Relaxed structures from a DFT study of these cases:
- Sn on Ga's site with added H near the interface of amorphous Al2O3 on amorphous InGa3Zn2O8
- Sn on Ga's site near the interface of amorphous Al2O3 on amorphous InGa3Zn2O8

They can include metastable forms and reference structures, such as a clean host or a free molecule. Learned potentials proposed many of the starting structures, and made any amorphous part.

A periodic cell (Al52Ga29HIn10O158SnZn20), relaxed in HSE06:
271
Lattice="11 0 0 0 11 0 0 0 25.3497" pbc="T T T"
Ga 8.354 3.914 0.209
O 7.847 9.362 0.207
O 0.257 9.899 0.263
In 2.514 3.889 0.404
Zn 7.505 0.306 0.685
Zn 3.582 0.666 0.658
O 5.596 7.186 0.688
Ga 5.525 5.239 0.942
Ga 9.564 9.081 0.902
Ga 3.425 7.328 0.974
O 3.669 5.46 1.106
O 8.935 5.471 1.12
O 5.774 3.175 1.198
In 10.96 6.184 1.202
O 1.495 7.715 1.159
O 8.966 2.834 1.587
Zn 10.909 2.872 1.633
O 0.32 0.985 1.733
O 2.953 2.283 1.66
O 3.254 10.113 1.737
Zn 1.41 9.695 1.877
O 8.951 10.532 2.134
O 6.247 0.339 2.177
O 0.735 4.47 2.292
O 9.843 7.785 2.284
Ga 6.005 2.08 2.617
Zn 8.27 6.381 2.737
O 3.909 7.802 2.747
O 5.956 5.508 2.779
Ga 10.253 0.386 3.123
O 7.229 7.971 3.105
Zn 8.654 3.615 3.276
Ga 5.586 7.28 3.347
Ga 2.782 1.989 3.441
In 7.251 9.985 3.438
Ga 3.807 9.854 3.451
O 0.335 9.831 3.576
O 0.918 6.717 3.841
O 7.242 2.413 3.94
O 4.606 2.513 3.853
Zn 4.733 4.558 3.885
Ga 10.685 8.064 3.909
Ga 1.224 4.803 4.033
O 2.821 0.33 4.139
O 9.932 1.804 4.305
O 8.647 5.201 4.272
Zn 2.768 7.116 4.273
O 5.387 9.682 4.35
O 1.703 2.936 4.538
O 3.051 5.189 4.611
O 2.921 8.89 5.018
O 8.533 10.646 4.962
Zn 1.553 10.301 5.123
Ga 8.224 1.49 5.248
O 5.098 7.157 5.167
Ga 5.389 2.426 5.576
O 5.833 4.231 5.604
O 9.982 7.967 5.569
O 0.438 4.684 5.755
Zn 10.613 2.908 5.855
Ga 4.596 8.805 5.948
O 6.552 1.131 6.122
In 7.729 4.959 6.151
Zn 4.697 5.796 6.443
O 8.67 2.851 6.528
In 2.345 3.839 6.482
Zn 10.666 6.298 6.54
In 9.068 9.481 6.628
O 3.968 2.449 6.747
O 0.442 10.271 6.658
O 4.536 10.42 6.936
O 7.055 8.95 7.127
O 0.884 2.47 7.414
O 9.068 5.762 7.407
O 1.152 7.076 7.524
Sn 6.414 10.758 7.636
O 3.41 5.122 7.681
O 6.2 5.905 7.682
Zn 1.334 0.581 7.776
O 4.14 8.026 7.777
Ga 0.704 8.765 7.806
O 8.492 0.232 8.016
Ga 4.336 1.957 8.475
O 9.965 8.963 8.515
In 8.038 2.363 8.592
Ga 3.745 9.784 8.575
Zn 2.735 6.687 8.676
O 3.064 0.722 8.836
O 6.059 1.351 8.804
In 6.112 7.737 8.774
O 1.935 9.543 8.86
Ga 5.487 4.821 9.085
Ga 0.339 2.75 9.196
Zn 8.776 5.272 9.232
O 7.152 4.083 9.308
O 5.48 9.787 9.379
O 9.693 3.393 9.5
O 0.109 0.85 9.588
O 4.397 3.365 9.64
Ga 9.344 10.855 9.824
O 1.562 3.964 9.861
O 4.857 6.315 10.006
O 7.757 7.259 9.954
Ga 9.437 7.998 10.021
H 7.764 9.983 10.228
Zn 1.793 0.037 10.328
O 10.081 6.331 10.371
O 8.301 1.29 10.527
Zn 6.502 0.133 10.694
O 2.109 6.919 10.652
Ga 3.018 3.385 10.855
O 10.008 9.483 11.062
In 0.697 5.437 11.216
O 2.954 9.812 11.256
O 2.421 1.739 11.482
In 9.226 2.708 11.707
Zn 7.829 6.32 11.769
Ga 4.431 6.383 11.803
Ga 2.198 8.303 11.906
O 5.396 0.972 12.058
O 0.035 3.599 12.106
O 3.571 4.672 12.068
O 8.243 4.507 12.208
Zn 3.695 0.167 12.432
O 6.08 6.944 12.432
Ga 1.107 1.523 12.829
O 10.325 1.103 12.852
Ga 9.918 9.11 12.895
O 3.508 7.506 12.993
O 8.528 7.874 12.955
O 0.689 8.35 13.063
O 0.699 5.678 13.33
Ga 6.229 1.852 13.412
O 2.04 0.052 13.505
O 8.065 2.124 13.645
Ga 6.78 8.258 13.564
O 6.023 3.66 13.686
Zn 4.156 4.133 13.79
O 6.613 10.048 13.805
Al 0.202 4.091 13.884
Al 7.86 4.089 13.871
O 1.414 2.798 14.052
Al 0.762 7.082 14.326
O 9.749 10.039 14.473
Ga 9.478 0.962 14.594
O 9.576 4.035 14.625
O 7.534 5.611 14.824
Al 3.79 7.52 14.835
O 4.249 5.721 15.019
O 5.558 1.367 15.126
O 5.816 7.625 15.113
O 3.445 9.312 15.115
Al 2.084 10.479 15.146
O 2.153 6.83 15.314
Al 6.52 10.853 15.337
O 10.379 7.296 15.362
O 3.357 3.446 15.529
Al 5.916 5.807 15.643
Al 1.541 2.527 15.828
Al 8.818 6.505 15.752
O 8.107 0.396 15.926
O 10.6 1.923 15.904
O 0.893 4.316 15.869
Al 2.596 5.145 15.872
O 2.357 0.965 16.049
Al 10.011 9.011 15.975
O 0.754 9.661 16.036
O 8.322 8.225 16.105
Al 4.859 2.707 16.174
Al 9.877 3.574 16.396
O 5.882 4.14 16.492
O 5.806 9.812 16.54
Al 6.656 8.224 16.756
Al 4.143 9.363 16.76
O 8.182 2.892 16.976
O 9.072 5.197 16.954
O 4.138 7.652 17.035
O 6.765 6.384 17.193
Al 7.399 4.442 17.373
Al 8.066 1.229 17.488
O 2.678 5.311 17.618
O 2.985 10.213 17.65
O 4.421 1.955 17.666
O 1.662 2.587 17.767
Al 1.241 9.641 17.764
Al 2.795 1.042 17.91
O 10.29 9.139 18.085
O 10.447 3.495 18.195
Al 2.955 6.985 18.151
O 1.502 7.978 18.24
O 6.646 0.631 18.344
Al 1.296 4.353 18.343
O 9.478 0.839 18.477
Al 0.042 1.82 18.511
O 6.949 8.544 18.484
O 1.008 0.23 18.569
O 0.233 5.754 18.592
Al 9.575 5.085 18.946
Al 7.355 6.843 18.947
Al 10.859 7.457 18.953
O 7.613 4.802 19.094
O 9.104 6.887 19.083
Al 5.244 1.564 19.214
Al 9.567 10.271 19.328
Al 6.481 10.07 19.4
O 4.817 9.371 19.635
O 3.504 0.953 19.665
O 3.562 6.807 19.779
O 6.064 2.923 20.132
O 1.982 4.261 20.07
O 6.061 6.452 20.102
O 0.583 1.912 20.23
O 8.077 10.11 20.217
Al 1.09 0.168 20.462
Al 6.242 4.71 20.527
O 5.815 0.474 20.627
Al 5.004 7.849 20.624
O 2.202 9.759 20.584
O 9.883 4.715 20.667
O 0.286 7.513 20.673
Al 3.878 10.485 20.665
Al 3.039 5.507 20.823
O 10.55 10.331 20.754
Al 1.401 3.043 21.236
O 4.46 4.602 21.389
Al 6.668 1.83 21.48
Al 0.14 5.84 21.523
Al 1.825 8.165 21.523
O 6.35 8.629 21.571
O 1.894 6.262 21.922
O 3.686 8.216 21.872
Al 7.712 9.597 21.876
O 8.343 2.356 21.966
O 7.277 4.883 22.032
Al 8.967 4.229 22.136
O 2.77 2.454 22.249
O 1.095 0.419 22.258
O 0.499 3.986 22.383
O 4.003 10.944 22.471
Al 10.721 10.187 22.572
Al 4.218 3.387 22.654
O 9.193 9.065 22.7
O 7.201 0.111 22.843
O 5.707 2.454 22.842
O 9.868 6.038 22.753
Al 2.565 0.826 23.031
O 0.91 8.844 23.024
Al 6.649 5.769 23.437
O 5.086 6.409 23.405
Al 8.529 1.375 23.455
Al 9.323 7.48 23.524
Al 4.286 7.922 23.473
Al 5.467 10.816 23.501
O 10.027 0.483 23.856
O 9.32 3.77 23.931
O 7.655 7.117 24.017
Al 0.085 3.964 24.054
O 5.459 9.154 24.12
O 4.1 3.477 24.413
O 2.957 8.028 24.625
O 2.142 0.545 24.681
Al 5.755 2.592 24.764
O 6.68 4.585 24.824
Al 1.122 8.397 24.765
O 5.173 0.857 24.893
O 7.577 1.915 24.857
O 0.967 5.148 24.989
O 10.337 7.709 24.961
Al 6.64 8.191 25.037
O 0.555 2.589 25.055
Al 0.432 0.749 25.206

A periodic cell (Al52Ga30In10O158Zn20), relaxed in r2SCAN:
270
Lattice="11 0 0 0 11 0 0 0 25.3497" pbc="T T T"
Ga 8.398 3.864 0.161
O 0.314 9.878 0.202
O 7.939 9.264 0.265
In 2.578 3.945 0.445
Zn 3.617 0.717 0.694
O 5.877 7.165 0.946
Ga 9.634 9.042 0.885
Zn 8.088 0.861 0.975
Ga 5.611 5.22 0.998
Ga 3.295 7.347 1.077
O 5.825 3.229 1.231
O 8.985 5.348 1.178
O 3.748 5.521 1.158
In 10.977 6.145 1.211
O 1.456 7.701 1.202
O 9.056 2.674 1.486
O 3.297 10.08 1.643
O 3.033 2.343 1.697
O 0.438 0.882 1.78
Zn 0.093 2.774 1.774
Zn 1.415 9.925 1.877
O 9.155 10.552 2.005
O 6.566 0.579 2.15
O 9.913 7.746 2.341
O 0.818 4.475 2.361
Ga 6.141 2.231 2.718
Zn 8.35 6.388 2.738
O 3.948 7.837 2.774
O 6.074 5.463 2.864
Ga 5.695 7.299 3.109
Zn 8.971 3.545 3.197
Ga 10.288 0.315 3.297
O 7.37 7.961 3.334
In 7.424 10.023 3.301
Ga 3.843 9.847 3.372
Ga 2.938 2.068 3.485
O 0.454 9.79 3.611
O 2.896 0.37 4.027
O 4.742 2.618 3.96
O 1.122 6.79 3.996
Ga 10.789 8.057 3.964
O 10.156 2.041 4.099
O 7.379 2.647 4.071
Zn 4.843 4.693 4.061
Ga 1.366 4.893 4.087
O 5.502 9.992 4.119
O 8.984 5.181 4.165
O 1.869 2.993 4.607
Zn 2.983 7.228 4.567
O 8.845 10.868 4.581
O 3.166 5.253 4.784
O 5.189 7.315 5.089
O 3.195 9.052 5.099
Zn 1.738 10.352 5.127
Ga 8.332 1.473 5.259
Ga 5.563 2.522 5.678
Zn 10.953 2.788 5.709
O 10.101 7.946 5.677
Ga 5.198 9.119 5.748
O 5.957 4.389 5.775
O 0.617 4.67 5.839
In 8.028 4.626 5.902
O 6.753 1.315 6.338
O 7.015 9.433 6.377
O 8.986 2.799 6.479
In 2.559 3.948 6.548
Zn 10.844 6.239 6.518
O 0.458 10.434 6.465
Zn 5.182 6.127 6.597
O 4.073 2.468 6.786
In 8.281 7.896 6.843
O 9.045 5.863 7.228
O 4.723 10.196 7.228
O 0.987 2.514 7.445
O 1.275 7.207 7.382
Ga 0.359 8.826 7.429
O 6.533 6.969 7.642
Zn 1.213 0.588 7.74
O 3.793 5.268 7.766
Ga 6.667 10.598 7.808
O 8.529 0.271 8.133
O 9.682 8.69 8.303
Ga 4.353 1.681 8.419
In 7.876 2.266 8.375
O 6.911 4.125 8.532
Ga 3.404 9.712 8.459
Zn 2.603 6.822 8.727
O 1.532 9.56 8.731
O 2.99 0.565 8.81
O 6.024 1.142 8.852
Ga 5.17 4.57 8.958
O 4.025 8.111 8.977
Ga 0.184 2.826 9.114
Zn 8.65 5.265 9.103
O 9.464 3.387 9.443
In 6.014 7.715 9.547
O 0.009 0.946 9.613
O 4.267 3.091 9.636
O 6.66 9.695 9.556
O 1.494 3.943 9.81
Ga 9.343 10.945 9.762
Ga 9.538 7.87 9.947
O 10.423 6.293 9.987
O 7.941 6.922 10.062
O 5.114 5.864 10.215
Zn 1.616 10.976 10.266
Zn 6.36 0.264 10.675
O 8.169 1.12 10.659
Ga 2.897 3.245 10.833
O 2.31 6.789 10.784
O 9.764 9.477 10.939
In 0.71 5.368 11.228
O 2.835 9.807 11.184
O 2.278 1.626 11.445
In 9.124 2.638 11.68
Ga 4.123 6.323 11.711
Zn 7.633 6.274 11.896
Ga 2.149 8.318 11.924
O 5.23 1.002 12.06
O 10.934 3.544 12.08
O 3.354 4.556 12.076
O 5.885 7.282 12.127
O 8.117 4.457 12.168
Zn 3.555 0.161 12.396
O 10.219 1.033 12.822
Ga 0.993 1.454 12.808
Ga 9.78 9.117 12.824
O 0.551 8.299 12.947
O 3.397 7.482 13.043
O 8.396 7.876 12.959
O 0.635 5.632 13.314
Ga 6.128 1.812 13.419
Ga 6.625 8.359 13.476
O 1.921 10.97 13.484
O 7.973 2.095 13.652
O 5.929 3.638 13.665
Zn 4.056 4.082 13.767
O 6.557 10.145 13.786
Al 0.137 4.04 13.869
Al 7.781 4.035 13.856
O 1.353 2.736 14.015
Al 0.696 7.064 14.272
O 9.687 10.011 14.429
Ga 9.406 0.933 14.586
O 9.501 3.997 14.589
O 7.46 5.6 14.751
Al 3.721 7.505 14.855
O 4.182 5.698 14.994
O 5.758 7.622 15.038
O 3.383 9.306 15.111
Al 2.018 10.46 15.143
O 5.499 1.371 15.158
O 2.066 6.82 15.304
O 10.316 7.281 15.304
Al 6.474 10.875 15.36
O 3.282 3.424 15.523
Al 5.856 5.795 15.611
Al 8.753 6.492 15.696
Al 1.489 2.495 15.806
O 0.818 4.283 15.814
Al 2.515 5.131 15.846
O 8.08 0.362 15.943
O 10.546 1.897 15.873
Al 9.954 8.992 15.931
O 2.315 0.941 16.039
O 0.685 9.651 16.033
O 8.278 8.216 16.085
Al 4.795 2.711 16.182
Al 9.833 3.56 16.375
O 5.835 4.136 16.477
O 5.757 9.794 16.521
Al 6.619 8.217 16.73
Al 4.093 9.357 16.749
O 9.018 5.186 16.903
O 8.135 2.871 16.959
O 4.095 7.633 16.991
O 6.718 6.385 17.154
Al 7.359 4.426 17.36
Al 8.045 1.215 17.5
O 2.638 5.292 17.592
O 4.368 1.955 17.676
O 2.946 10.194 17.662
O 1.616 2.577 17.757
Al 1.185 9.625 17.77
Al 2.749 1.024 17.921
Al 2.928 6.966 18.139
O 10.27 9.127 18.121
O 10.393 3.474 18.184
O 1.476 7.956 18.213
O 6.607 0.619 18.329
Al 1.285 4.334 18.366
O 9.446 0.828 18.506
Al 0.006 1.813 18.547
O 6.934 8.547 18.458
O 0.986 0.224 18.578
O 0.209 5.728 18.579
Al 7.336 6.845 18.926
Al 9.551 5.059 18.952
Al 10.84 7.439 18.952
O 7.595 4.791 19.076
O 9.083 6.867 19.077
Al 5.207 1.566 19.218
Al 6.472 10.069 19.389
Al 9.551 10.255 19.367
O 3.47 0.94 19.683
O 4.823 9.356 19.665
O 3.54 6.805 19.766
O 6.034 2.927 20.121
O 2 4.243 20.069
O 6.043 6.447 20.078
O 0.585 1.907 20.249
O 8.052 10.08 20.241
Al 1.111 0.154 20.481
Al 6.232 4.71 20.526
O 5.794 0.475 20.622
Al 5.001 7.835 20.649
O 2.224 9.736 20.601
O 9.895 4.681 20.664
O 0.294 7.495 20.663
Al 3.9 10.487 20.7
Al 3.037 5.508 20.827
O 10.555 10.338 20.778
Al 1.43 3.024 21.255
O 4.47 4.641 21.417
Al 6.644 1.835 21.482
Al 0.146 5.825 21.531
Al 1.835 8.145 21.538
O 6.349 8.563 21.631
O 8.334 2.338 21.949
O 1.894 6.249 21.932
O 3.703 8.151 21.916
Al 7.702 9.558 21.912
O 7.274 4.886 22.02
Al 8.967 4.228 22.137
O 1.139 0.406 22.278
O 2.814 2.443 22.254
O 0.549 3.984 22.399
O 4.045 10.899 22.514
Al 10.742 10.177 22.597
Al 4.23 3.417 22.682
O 9.86 6.043 22.723
O 9.209 9.058 22.714
O 5.72 2.493 22.842
O 7.191 0.084 22.863
O 0.931 8.822 23.028
Al 2.616 0.817 23.057
Al 8.517 1.325 23.423
Al 6.662 5.756 23.454
Al 9.335 7.469 23.536
Al 4.305 7.907 23.534
O 5.094 6.387 23.585
Al 5.492 10.78 23.611
O 10.039 0.489 23.855
O 9.375 3.795 23.904
O 7.676 7.087 24.015
Al 0.136 3.932 24.075
O 5.486 9.11 24.217
O 4.129 3.521 24.439
O 2.181 0.583 24.706
O 2.968 8.012 24.679
O 7.609 2 24.797
Al 5.779 2.617 24.78
O 6.725 4.57 24.821
Al 1.143 8.38 24.781
O 5.151 0.917 24.896
O 1.017 5.143 24.994
O 10.379 7.647 24.964
O 0.56 2.579 25.121
Al 6.725 8.162 25.109
Al 0.466 0.741 25.219
